Relaxed structures from a DFT study of the gas-phase reaction Ru(tmm)(CO)2 + Si(NH2)(OSiH3)3 → RuH(NHSi(OSiH3)3)(tmm)(CO)2; second reactant: a molecular model of an amino group on oxide, surface modeled: silicon oxynitride, tmm: trimethylenemethane

They can include metastable forms and fragments. Learned potentials proposed many of the starting structures.

A free molecule (6 C, 17 H, 1 N, 5 O, 1 Ru and 4 Si atoms, triplet), relaxed in ωB97X-D3(BJ):
34
pbc="F F F"
Ru -0.8 0.121 1.271
C -1.98 1.379 2.642
H -2.862 1.911 2.274
H -2.162 0.827 3.569
C -0.711 2.053 2.494
C 0.47 1.34 2.835
H 1.439 1.755 2.546
H 0.474 0.666 3.694
C -0.622 3.314 1.81
H 0.35 3.765 1.599
H -1.527 3.83 1.48
C -1.09 1.302 -0.249
O -1.383 1.977 -1.115
C -0.929 -1.263 2.625
O -1.058 -2.099 3.385
H -2.246 -0.406 0.852
N 0.423 -1.092 0.247
H 0.751 -1.939 0.688
Si 0.845 -0.919 -1.384
O 1.594 0.506 -1.651
Si 2.558 1.461 -0.735
H 3.255 0.681 0.319
H 1.747 2.521 -0.082
H 3.56 2.105 -1.619
O 1.826 -2.145 -1.835
Si 1.859 -3.107 -3.166
H 2.199 -2.319 -4.378
H 0.535 -3.754 -3.365
H 2.889 -4.152 -2.948
O -0.454 -0.911 -2.375
Si -1.905 -1.678 -2.352
H -2.963 -0.744 -1.893
H -2.215 -2.126 -3.733
H -1.865 -2.858 -1.45

The reactants' complex (6 C, 17 H, 1 N, 5 O, 1 Ru and 4 Si atoms, singlet), relaxed in ωB97X-D3(BJ):
34
pbc="F F F"
Ru -0.83 0.509 1.371
C -1.806 1.884 2.711
H -2.024 2.874 2.298
H -2.606 1.457 3.324
C -0.439 1.582 3.07
C 0.526 2.078 2.127
H 0.381 3.081 1.713
H 1.572 1.778 2.255
C -0.242 0.222 3.482
H -0.992 -0.24 4.13
H 0.786 -0.128 3.635
C -1.386 1.411 -0.195
O -1.789 2.036 -1.071
C -2.201 -0.804 1.328
O -3.06 -1.564 1.357
N 0.792 -0.821 0.619
H 1.653 -0.42 0.977
H 0.67 -1.717 1.077
Si 0.783 -0.932 -1.125
O -0.641 -1.492 -1.621
Si -1.958 -1.155 -2.554
H -1.633 -0.059 -3.497
H -3.093 -0.772 -1.684
H -2.294 -2.389 -3.306
O 1.118 0.523 -1.733
Si 1.98 1.87 -1.342
H 2.882 2.186 -2.476
H 1.071 3.007 -1.087
H 2.8 1.588 -0.133
O 1.928 -1.998 -1.573
Si 1.993 -3.143 -2.756
H 1.282 -2.661 -3.969
H 3.419 -3.393 -3.072
H 1.357 -4.397 -2.28
